Relaxed structures: Pnma LaCrO3(110) on P63/mmc MoSe2(0001)

1 cell of LaCrO3(110) on 6 of MoSe2(0001), with [001] along [1-100]; the film is strained by +4.8% and +4.0% in the plane and −2.7% along its normal. The learned potential PET-MAD placed the film on the substrate, for up to three pairs of terminations. DFT then relaxed up to 6 Å on each side of the interface, with the rest of the substrate held and the rest of the film rigid, and the same atoms of each slab alone.

The interface (18 Cr, 18 La, 24 Mo, 54 O and 48 Se atoms), relaxed in r2SCAN+rVV10:
162
Lattice="0 5.733 0 -9.9299 0 0 0 0 60.48" pbc="T T F"
Se -8.27 0.955 7.635
Se -4.96 0.955 7.635
Se -1.65 0.955 7.635
Se -9.925 3.822 7.635
Se -6.615 3.822 7.635
Se -3.305 3.822 7.635
Mo -9.927 1.91 9.29
Mo -6.617 1.91 9.29
Mo -3.307 1.91 9.29
Mo -8.272 4.777 9.29
Mo -4.962 4.777 9.29
Mo -1.652 4.777 9.29
Se -8.273 0.954 10.938
Se -4.963 0.954 10.938
Se -1.653 0.954 10.938
Se -9.928 3.821 10.938
Se -6.617 3.821 10.938
Se -3.308 3.821 10.938
Se -6.62 1.911 14.223
Se -3.31 1.911 14.223
Se 0 1.911 14.223
Se -8.275 4.777 14.223
Se -4.965 4.777 14.223
Se -1.655 4.777 14.223
Mo -8.275 0.956 15.883
Mo -4.965 0.956 15.883
Mo -1.655 0.956 15.883
Mo -6.62 3.822 15.883
Mo -3.31 3.822 15.883
Mo 0 3.822 15.883
Se -6.62 1.911 17.542
Se -3.31 1.911 17.542
Se 0 1.911 17.542
Se -8.275 4.777 17.542
Se -4.965 4.777 17.542
Se -1.655 4.777 17.542
Se -8.275 0.956 20.786
Se -4.965 0.956 20.786
Se -1.655 0.956 20.786
Se -6.62 3.822 20.786
Se -3.31 3.822 20.786
Se 0 3.822 20.786
Mo -6.62 1.911 22.445
Mo -3.31 1.911 22.445
Mo 0 1.911 22.445
Mo -8.275 4.777 22.445
Mo -4.965 4.777 22.445
Mo -1.655 4.777 22.445
Se -8.275 0.956 24.105
Se -4.965 0.956 24.105
Se -1.655 0.956 24.105
Se -6.62 3.822 24.105
Se -3.31 3.822 24.105
Se 0 3.822 24.105
Se -9.922 1.903 27.375
Se -6.615 1.889 27.365
Se -3.307 1.902 27.375
Se -8.269 4.764 27.361
Se -4.96 4.764 27.361
Se -1.649 4.774 27.37
Mo -8.263 0.932 29.027
Mo -4.968 0.932 29.026
Mo -1.649 0.948 29.028
Mo -9.918 3.822 29.028
Mo -6.614 3.805 29.015
Mo -3.31 3.823 29.027
Se -9.902 1.911 30.676
Se -6.615 1.895 30.688
Se -3.328 1.909 30.672
Se -8.255 4.759 30.687
Se -4.973 4.759 30.687
Se -1.648 4.76 30.678
La -1.681 0.946 33.424
O -1.653 3.274 33.46
O -9.515 5.491 33.51
O -3.689 5.567 33.571
Cr -3.15 3.934 34.42
Cr -8.407 0.792 34.539
O -7.142 2.152 35.197
La -9.843 3.867 35.337
La -4.998 0.763 35.413
O 0 1.441 35.415
O -2.909 2.079 35.463
O -4.839 4.093 35.51
O -2.016 4.977 35.526
O -7.626 5.2 35.563
Cr -6.567 3.644 36.408
Cr -1.637 0.91 36.547
O -5.551 2.254 37.397
O -8.263 3.303 37.503
La -3.358 3.679 37.52
O -3.245 0.442 37.628
O -1.189 2.493 37.632
O -0.384 5.412 37.555
La -8.133 0.869 37.679
O -5.975 5.116 37.761
Cr -9.881 3.736 38.625
Cr -4.923 0.862 38.666
O -3.878 2.372 39.497
La -1.65 0.871 39.659
O -6.618 1.264 39.689
O -8.685 4.972 39.694
O -9.411 2.123 39.786
La -6.501 3.738 39.81
O -1.585 4.131 39.767
O -4.303 5.246 39.983
Cr -8.216 0.842 40.823
Cr -3.253 3.71 40.822
O -2.199 2.17 41.662
La -0.008 3.678 41.834
O -7.747 2.448 41.949
O -4.92 3.288 41.881
O -7.019 5.296 41.859
O -9.815 0.422 41.959
La -4.854 0.815 41.986
O -2.626 5.045 42.148
Cr -1.599 0.841 42.996
Cr -6.565 3.709 42.995
O -0.571 2.372 43.842
La -8.273 0.871 44.004
O -3.31 1.264 44.035
O -5.378 4.972 44.04
O -6.104 2.123 44.132
O -8.207 4.131 44.113
La -3.193 3.738 44.156
O -0.995 5.246 44.329
Cr -4.908 0.842 45.169
Cr -9.876 3.71 45.168
O -8.821 2.17 46.008
O -1.612 3.288 46.226
La -6.631 3.678 46.179
O -3.712 5.296 46.205
O -6.507 0.422 46.305
La -1.547 0.815 46.331
O -4.439 2.448 46.294
O -9.248 5.045 46.493
Cr -8.221 0.841 47.342
Cr -3.257 3.709 47.341
La -5.01 0.844 48.319
O -9.884 1.286 48.34
O -7.179 2.306 48.291
O -2.008 4.957 48.313
O -2.836 2.054 48.48
La -9.793 3.764 48.531
O -4.879 4.153 48.508
O -7.563 5.161 48.638
Cr -1.572 0.782 49.452
Cr -6.537 3.758 49.644
O -5.46 2.291 50.406
O -1.174 2.419 50.544
O -0.348 5.432 50.495
O -3.165 0.173 50.584
La -8.177 0.856 50.603
O -8.321 3.398 50.613
La -3.273 3.512 50.622
O -5.974 5.342 50.945
Cr -4.729 0.879 51.473
Cr -9.852 3.279 51.772
O -9.337 1.627 52.521
La -1.48 0.629 52.572
O -3.657 1.857 52.553
O -1.166 4.139 52.78

The strained slab of Pnma LaCrO3(110) alone (18 Cr, 18 La and 54 O atoms), relaxed in r2SCAN+rVV10:
90
Lattice="0 5.733 0 -9.9299 0 0 0 0 33.6" pbc="T T F"
La -1.679 0.907 7.237
O -1.658 3.225 7.248
O -9.514 5.48 7.3
O -3.672 5.554 7.377
Cr -3.141 3.9 8.226
Cr -8.409 0.751 8.347
O -7.145 2.108 9.035
La -9.838 3.834 9.15
La -4.986 0.725 9.238
O -0.007 1.411 9.209
O -2.898 2.048 9.256
O -4.83 4.06 9.311
O -2.01 4.951 9.329
O -7.612 5.157 9.347
Cr -6.564 3.628 10.21
Cr -1.635 0.896 10.347
O -5.545 2.258 11.213
O -8.262 3.299 11.302
La -3.351 3.671 11.328
O -3.244 0.437 11.427
O -1.181 2.491 11.418
O -0.376 5.405 11.358
La -8.122 0.864 11.471
O -5.965 5.125 11.543
Cr -9.875 3.736 12.427
Cr -4.92 0.863 12.469
O -3.873 2.368 13.296
La -1.645 0.867 13.458
O -6.613 1.26 13.488
O -8.68 4.968 13.493
O -9.406 2.12 13.586
La -6.496 3.734 13.609
O -1.58 4.128 13.566
O -4.298 5.243 13.782
Cr -8.211 0.839 14.623
Cr -3.248 3.706 14.621
O -2.194 2.166 15.462
La -0.003 3.675 15.633
O -7.741 2.444 15.748
O -4.914 3.284 15.68
O -7.014 5.292 15.659
O -9.809 0.418 15.758
La -4.849 0.811 15.785
O -2.62 5.041 15.947
Cr -1.593 0.838 16.796
Cr -6.56 3.705 16.795
O -0.566 2.368 17.641
La -8.268 0.867 17.803
O -3.305 1.26 17.834
O -5.373 4.968 17.839
O -6.099 2.12 17.931
O -8.202 4.128 17.912
La -3.188 3.734 17.955
O -0.99 5.243 18.128
Cr -4.903 0.839 18.968
Cr -9.87 3.706 18.967
O -8.816 2.166 19.807
O -1.607 3.284 20.025
La -6.625 3.675 19.978
O -3.707 5.292 20.004
O -6.502 0.418 20.104
La -1.541 0.811 20.131
O -4.434 2.444 20.094
O -9.243 5.041 20.292
Cr -8.216 0.838 21.141
Cr -3.252 3.705 21.14
La -5.005 0.84 22.118
O -9.879 1.282 22.139
O -7.174 2.303 22.09
O -2.003 4.953 22.112
O -2.831 2.05 22.279
La -9.788 3.76 22.33
O -4.873 4.149 22.307
O -7.558 5.158 22.438
Cr -1.567 0.778 23.251
Cr -6.531 3.754 23.444
O -5.455 2.288 24.205
O -1.169 2.416 24.344
O -0.342 5.429 24.294
O -3.159 0.169 24.384
La -8.172 0.852 24.402
O -8.316 3.395 24.412
La -3.268 3.508 24.421
O -5.968 5.338 24.744
Cr -4.723 0.876 25.273
Cr -9.846 3.276 25.571
O -9.332 1.624 26.32
La -1.474 0.625 26.372
O -3.651 1.853 26.352
O -1.16 4.135 26.579

The interface (18 Cr, 18 La, 24 Mo, 54 O and 48 Se atoms), relaxed in r2SCAN+rVV10:
162
Lattice="0 5.733 0 -9.9299 0 0 0 0 60.48" pbc="T T F"
Se -8.27 0.955 7.619
Se -4.96 0.955 7.619
Se -1.65 0.955 7.619
Se -9.925 3.822 7.619
Se -6.615 3.822 7.619
Se -3.305 3.822 7.619
Mo -9.927 1.91 9.274
Mo -6.617 1.91 9.274
Mo -3.307 1.91 9.274
Mo -8.272 4.777 9.274
Mo -4.962 4.777 9.274
Mo -1.652 4.777 9.274
Se -8.273 0.954 10.923
Se -4.963 0.954 10.923
Se -1.653 0.954 10.923
Se -9.928 3.821 10.923
Se -6.617 3.821 10.923
Se -3.308 3.821 10.923
Se -6.62 1.911 14.208
Se -3.31 1.911 14.208
Se 0 1.911 14.208
Se -8.275 4.777 14.208
Se -4.965 4.777 14.208
Se -1.655 4.777 14.208
Mo -8.275 0.956 15.867
Mo -4.965 0.956 15.867
Mo -1.655 0.956 15.867
Mo -6.62 3.822 15.867
Mo -3.31 3.822 15.867
Mo 0 3.822 15.867
Se -6.62 1.911 17.526
Se -3.31 1.911 17.526
Se 0 1.911 17.526
Se -8.275 4.777 17.526
Se -4.965 4.777 17.526
Se -1.655 4.777 17.526
Se -8.275 0.956 20.771
Se -4.965 0.956 20.771
Se -1.655 0.956 20.771
Se -6.62 3.822 20.771
Se -3.31 3.822 20.771
Se 0 3.822 20.771
Mo -6.62 1.911 22.43
Mo -3.31 1.911 22.43
Mo 0 1.911 22.43
Mo -8.275 4.777 22.43
Mo -4.965 4.777 22.43
Mo -1.655 4.777 22.43
Se -8.275 0.956 24.089
Se -4.965 0.956 24.089
Se -1.655 0.956 24.089
Se -6.62 3.822 24.089
Se -3.31 3.822 24.089
Se 0 3.822 24.089
Se -6.621 1.911 27.369
Se -3.314 1.897 27.358
Se -0.006 1.91 27.369
Se -8.277 4.782 27.364
Se -4.968 4.773 27.355
Se -1.658 4.773 27.354
Mo -4.962 0.941 29.021
Mo -1.667 0.94 29.02
Mo -8.278 0.957 29.022
Mo -6.618 3.83 29.022
Mo -3.312 3.813 29.008
Mo -0.009 3.831 29.021
Se -6.603 1.92 30.671
Se -3.315 1.903 30.681
Se -0.027 1.918 30.665
Se -8.278 4.77 30.673
Se -4.953 4.767 30.679
Se -1.672 4.768 30.681
La -8.333 0.959 33.435
O -8.311 3.282 33.461
O -6.229 5.523 33.481
O -0.418 5.597 33.592
Cr -9.812 3.949 34.44
Cr -5.085 0.755 34.52
O -3.774 2.039 35.349
La -6.591 3.868 35.308
O -6.581 1.431 35.437
La -1.631 0.771 35.504
O -9.473 2.121 35.533
O -1.53 4.081 35.526
O -8.671 5.004 35.497
O -4.394 5.09 35.497
Cr -3.235 3.672 36.426
Cr -8.254 0.878 36.581
O -7.038 5.283 37.432
O -9.881 0.416 37.612
La -4.879 0.89 37.596
O -2.134 2.43 37.568
O -4.887 3.33 37.599
La -9.885 3.66 37.625
O -2.755 5.298 37.635
O -7.708 2.36 37.76
Cr -1.586 0.842 38.68
Cr -6.572 3.779 38.653
O -5.524 5.246 39.512
O -0.401 2.113 39.709
La -3.296 3.745 39.674
O -8.263 4.138 39.704
La -8.146 0.879 39.825
O -3.23 1.273 39.782
O -1.127 4.998 39.802
O -5.948 2.388 39.998
Cr -4.898 0.851 40.837
Cr -9.861 3.717 40.839
O -3.844 5.044 41.678
La -1.653 0.82 41.849
O -6.565 0.429 41.896
O -8.665 2.437 41.875
O -1.53 3.296 41.974
La -6.499 3.689 42.001
O -9.392 5.322 41.964
O -4.271 2.187 42.163
Cr -8.21 0.85 43.011
Cr -3.244 3.716 43.012
O -2.216 5.246 43.857
La -9.918 3.745 44.019
O -4.956 4.138 44.05
O -9.852 1.273 44.128
O -7.023 2.113 44.055
O -7.749 4.998 44.147
La -4.839 0.879 44.171
O -2.641 2.388 44.344
Cr -1.591 0.851 45.183
Cr -6.553 3.717 45.184
O -0.537 5.044 46.023
O -3.257 0.429 46.241
La -8.276 0.82 46.194
O -5.357 2.437 46.22
O -8.152 3.296 46.32
La -3.192 3.689 46.347
O -6.084 5.322 46.31
O -0.963 2.187 46.508
Cr -4.902 0.85 47.356
Cr -9.866 3.716 47.357
O -8.726 5.13 48.196
La -1.616 0.853 48.432
O -6.53 1.319 48.399
O -3.756 2.129 48.446
La -6.562 3.765 48.445
O -1.645 4.147 48.437
O -4.36 5.007 48.527
O -9.395 2.226 48.633
Cr -8.187 0.824 49.427
Cr -3.236 3.732 49.691
O -7.057 5.374 50.447
La -4.939 0.822 50.529
O -2.045 2.397 50.506
O -9.841 0.19 50.552
O -7.751 2.365 50.621
O -5.001 3.408 50.626
La -9.806 3.514 50.731
O -2.714 5.427 50.857
Cr -1.433 0.897 51.511
Cr -6.488 3.24 51.798
O -5.983 1.572 52.526
La -8.075 0.606 52.573
O -0.319 1.762 52.643
O -7.764 4.102 52.775

The strained slab of Pnma LaCrO3(110) alone (18 Cr, 18 La and 54 O atoms), relaxed in r2SCAN+rVV10:
90
Lattice="0 5.733 0 -9.9299 0 0 0 0 33.6" pbc="T T F"
La -8.34 0.931 7.245
O -8.322 3.242 7.24
O -6.23 5.528 7.261
O -0.409 5.586 7.391
Cr -9.808 3.922 8.239
Cr -5.096 0.729 8.327
La -6.593 3.844 9.114
O -6.598 1.412 9.233
O -3.782 2.01 9.161
La -1.636 0.742 9.308
O -9.475 2.101 9.32
O -1.53 4.06 9.328
O -8.663 4.986 9.285
O -4.402 5.058 9.294
Cr -3.243 3.651 10.226
Cr -8.259 0.863 10.377
O -7.045 5.271 11.23
O -9.893 0.399 11.402
La -4.883 0.874 11.394
O -2.143 2.417 11.373
O -4.898 3.313 11.392
La -9.895 3.642 11.424
O -2.763 5.284 11.43
O -7.717 2.35 11.549
Cr -1.595 0.826 12.478
Cr -6.579 3.763 12.45
O -5.53 5.228 13.306
O -0.407 2.095 13.504
La -3.302 3.727 13.468
O -8.269 4.12 13.499
La -8.152 0.861 13.62
O -3.236 1.255 13.577
O -1.133 4.98 13.596
O -5.954 2.37 13.793
Cr -4.905 0.833 14.632
Cr -9.867 3.699 14.633
O -3.85 5.026 15.472
La -1.66 0.801 15.643
O -6.571 0.411 15.69
O -8.671 2.419 15.669
O -1.536 3.278 15.769
La -6.506 3.671 15.796
O -9.398 5.304 15.759
O -4.277 2.168 15.957
Cr -8.216 0.832 16.805
Cr -3.25 3.697 16.806
O -2.222 5.228 17.652
O -7.029 2.095 17.849
La -9.924 3.727 17.814
O -4.962 4.12 17.844
O -9.859 1.255 17.923
O -7.755 4.98 17.942
La -4.845 0.861 17.966
O -2.647 2.37 18.138
Cr -1.597 0.833 18.977
Cr -6.56 3.699 18.979
O -0.543 5.026 19.818
O -3.263 0.411 20.036
La -8.282 0.801 19.989
O -5.363 2.419 20.015
O -8.159 3.278 20.114
La -3.198 3.671 20.141
O -6.091 5.304 20.104
O -0.97 2.168 20.303
Cr -4.909 0.832 21.151
Cr -9.873 3.697 21.152
O -8.732 5.112 21.991
La -1.623 0.835 22.227
O -6.537 1.301 22.193
O -3.763 2.111 22.24
La -6.569 3.747 22.239
O -1.651 4.129 22.232
O -4.366 4.989 22.322
O -9.402 2.208 22.428
Cr -8.193 0.806 23.221
Cr -3.242 3.714 23.486
O -7.063 5.356 24.242
O -9.847 0.172 24.347
La -4.945 0.804 24.323
O -2.051 2.379 24.301
O -7.757 2.347 24.415
O -5.007 3.389 24.421
La -9.813 3.496 24.526
O -2.72 5.409 24.652
Cr -1.439 0.879 25.306
Cr -6.495 3.222 25.592
O -5.989 1.554 26.32
La -8.082 0.587 26.368
O -0.325 1.744 26.438
O -7.77 4.083 26.569

The interface (18 Cr, 18 La, 24 Mo, 54 O and 48 Se atoms), relaxed in r2SCAN+rVV10:
162
Lattice="0 5.733 0 -9.9299 0 0 0 0 60.48" pbc="T T F"
Se -8.27 0.955 7.537
Se -4.96 0.955 7.537
Se -1.65 0.955 7.537
Se -9.925 3.822 7.537
Se -6.615 3.822 7.537
Se -3.305 3.822 7.537
Mo -9.927 1.91 9.192
Mo -6.617 1.91 9.192
Mo -3.307 1.91 9.192
Mo -8.272 4.777 9.192
Mo -4.962 4.777 9.192
Mo -1.652 4.777 9.192
Se -8.273 0.954 10.841
Se -4.963 0.954 10.841
Se -1.653 0.954 10.841
Se -9.928 3.821 10.841
Se -6.617 3.821 10.841
Se -3.308 3.821 10.841
Se -6.62 1.911 14.126
Se -3.31 1.911 14.126
Se 0 1.911 14.126
Se -8.275 4.777 14.126
Se -4.965 4.777 14.126
Se -1.655 4.777 14.126
Mo -8.275 0.956 15.785
Mo -4.965 0.956 15.785
Mo -1.655 0.956 15.785
Mo -6.62 3.822 15.785
Mo -3.31 3.822 15.785
Mo 0 3.822 15.785
Se -6.62 1.911 17.444
Se -3.31 1.911 17.444
Se 0 1.911 17.444
Se -8.275 4.777 17.444
Se -4.965 4.777 17.444
Se -1.655 4.777 17.444
Se -8.275 0.956 20.689
Se -4.965 0.956 20.689
Se -1.655 0.956 20.689
Se -6.62 3.822 20.689
Se -3.31 3.822 20.689
Se 0 3.822 20.689
Mo -6.62 1.911 22.348
Mo -3.31 1.911 22.348
Mo 0 1.911 22.348
Mo -8.275 4.777 22.348
Mo -4.965 4.777 22.348
Mo -1.655 4.777 22.348
Se -8.275 0.956 24.007
Se -4.965 0.956 24.007
Se -1.655 0.956 24.007
Se -6.62 3.822 24.007
Se -3.31 3.822 24.007
Se 0 3.822 24.007
Se -9.923 1.888 27.256
Se -6.596 1.892 27.27
Se -3.307 1.888 27.271
Se -8.253 4.756 27.26
Se -4.947 4.754 27.274
Se -1.654 4.754 27.26
Mo -8.259 0.939 28.909
Mo -4.95 0.925 28.936
Mo -1.653 0.927 28.918
Mo -9.923 3.808 28.908
Mo -6.597 3.803 28.931
Mo -3.297 3.796 28.933
Se -0.005 1.899 30.541
Se -6.602 1.892 30.587
Se -3.295 1.882 30.596
Se -8.268 4.748 30.558
Se -4.945 4.749 30.599
Se -1.638 4.758 30.59
La -8.617 0.792 33.319
O -6.507 5.405 33.421
O -8.502 3.06 33.474
O -0.923 1.692 33.704
Cr -0.241 3.303 34.444
Cr -5.377 0.57 34.541
O -9.226 5.146 35.145
La -7.031 3.725 35.255
O -6.875 1.245 35.448
O -4.086 1.821 35.43
O -1.857 3.946 35.418
La -1.86 0.672 35.548
O -4.773 4.869 35.515
O -9.468 2.3 35.851
Cr -3.546 3.508 36.416
Cr -8.533 0.72 36.564
O -7.502 4.926 37.326
O -0.262 0.291 37.598
La -5.209 0.725 37.59
O -2.392 2.289 37.559
O -3.06 5.14 37.644
O -5.149 3.149 37.666
La -0.243 3.578 37.723
O -7.865 2.012 37.895
Cr -1.905 0.699 38.689
Cr -6.863 3.565 38.665
O -5.838 5.09 39.531
O -0.715 1.957 39.729
La -3.61 3.588 39.693
O -8.578 3.982 39.723
La -8.461 0.723 39.844
O -3.545 1.117 39.802
O -1.441 4.841 39.821
O -6.263 2.231 40.017
Cr -5.213 0.695 40.856
Cr -0.246 3.56 40.858
O -4.159 4.888 41.697
O -6.879 0.273 41.915
La -1.968 0.663 41.868
O -8.979 2.281 41.894
O -1.845 3.14 41.994
La -6.814 3.533 42.02
O -9.707 5.166 41.983
O -4.586 2.03 42.182
Cr -8.525 0.694 43.03
Cr -3.558 3.559 43.031
O -2.531 5.09 43.877
La -0.303 3.588 44.038
O -0.237 1.117 44.147
O -7.338 1.957 44.074
O -5.27 3.982 44.069
La -5.153 0.723 44.19
O -8.064 4.841 44.166
O -2.955 2.231 44.363
Cr -1.905 0.695 45.202
Cr -6.868 3.56 45.203
O -0.851 4.888 46.042
La -8.591 0.663 46.214
O -5.672 2.281 46.239
O -3.572 0.273 46.26
O -8.467 3.14 46.339
O -6.399 5.166 46.329
La -3.506 3.533 46.366
O -1.278 2.03 46.527
Cr -5.217 0.694 47.375
Cr -0.251 3.559 47.376
O -9.137 5.075 48.137
La -6.862 3.561 48.346
O -1.998 4.014 48.41
La -1.922 0.707 48.474
O -6.845 1.11 48.461
O -4.075 2.004 48.476
O -4.717 4.848 48.576
O -9.595 2.178 48.704
Cr -8.54 0.593 49.476
Cr -3.503 3.636 49.735
O -7.56 4.782 50.232
La -5.337 0.776 50.538
O -0.263 0.024 50.58
O -2.277 2.31 50.562
O -5.306 3.175 50.818
La -9.924 3.352 50.795
O -3.081 5.349 50.772
O -7.978 1.76 50.886
Cr -1.8 0.739 51.533
Cr -6.724 3.991 51.759
O -6.194 5.645 52.483
La -8.521 0.555 52.732
O -8.364 3.831 52.655
O -0.752 1.359 52.853

The strained slab of Pnma LaCrO3(110) alone (18 Cr, 18 La and 54 O atoms), relaxed in r2SCAN+rVV10:
90
Lattice="0 5.733 0 -9.9299 0 0 0 0 33.6" pbc="T T F"
La -8.604 0.779 7.052
O -6.521 5.409 7.138
O -8.491 3.03 7.198
O -0.893 1.643 7.422
Cr -0.235 3.269 8.175
Cr -5.385 0.546 8.275
O -9.217 5.128 8.862
La -7.025 3.703 8.994
O -1.849 3.919 9.143
O -6.887 1.225 9.173
O -4.082 1.792 9.165
O -4.774 4.841 9.241
La -1.856 0.652 9.283
O -9.462 2.277 9.581
Cr -3.544 3.487 10.148
Cr -8.531 0.697 10.294
O -7.505 4.901 11.054
O -0.265 0.268 11.32
La -5.202 0.701 11.322
O -2.39 2.27 11.29
O -5.148 3.131 11.391
O -3.059 5.122 11.366
La -0.238 3.553 11.46
O -7.861 1.99 11.623
Cr -1.904 0.676 12.42
Cr -6.86 3.542 12.398
O -5.835 5.066 13.26
La -3.607 3.565 13.421
O -3.541 1.093 13.53
O -0.712 1.933 13.457
O -8.574 3.958 13.452
O -1.438 4.818 13.549
La -8.457 0.699 13.573
O -6.259 2.208 13.746
Cr -5.21 0.671 14.585
Cr -0.242 3.537 14.586
O -4.155 4.864 15.425
O -6.876 0.249 15.643
La -1.965 0.64 15.597
O -8.976 2.257 15.622
O -1.841 3.116 15.722
La -6.811 3.509 15.749
O -9.703 5.142 15.712
O -4.582 2.006 15.911
Cr -8.521 0.67 16.758
Cr -3.555 3.536 16.759
O -2.527 5.066 17.605
O -7.334 1.933 17.803
La -0.299 3.565 17.767
O -5.267 3.958 17.797
La -5.15 0.699 17.919
O -0.234 1.093 17.876
O -8.06 4.818 17.895
O -2.952 2.208 18.092
Cr -1.902 0.671 18.931
Cr -6.865 3.537 18.932
O -0.848 4.864 19.771
La -8.587 0.64 19.942
O -3.568 0.249 19.989
O -5.668 2.257 19.968
O -8.464 3.116 20.068
La -3.503 3.509 20.095
O -6.396 5.142 20.057
O -1.275 2.006 20.256
Cr -5.214 0.67 21.104
Cr -0.248 3.536 21.105
O -9.133 5.052 21.866
La -6.859 3.537 22.075
O -1.994 3.99 22.139
La -1.918 0.683 22.202
O -6.841 1.086 22.19
O -4.072 1.98 22.205
O -4.714 4.825 22.305
O -9.592 2.154 22.432
Cr -8.536 0.57 23.204
Cr -3.5 3.612 23.463
O -7.556 4.758 23.96
O -0.259 0.001 24.309
La -5.333 0.752 24.267
O -2.273 2.287 24.291
O -5.303 3.152 24.547
La -9.92 3.329 24.523
O -3.078 5.325 24.501
O -7.974 1.737 24.615
Cr -1.796 0.715 25.261
Cr -6.721 3.967 25.488
O -6.19 5.621 26.212
O -8.361 3.808 26.384
La -8.518 0.531 26.46
O -0.749 1.336 26.582
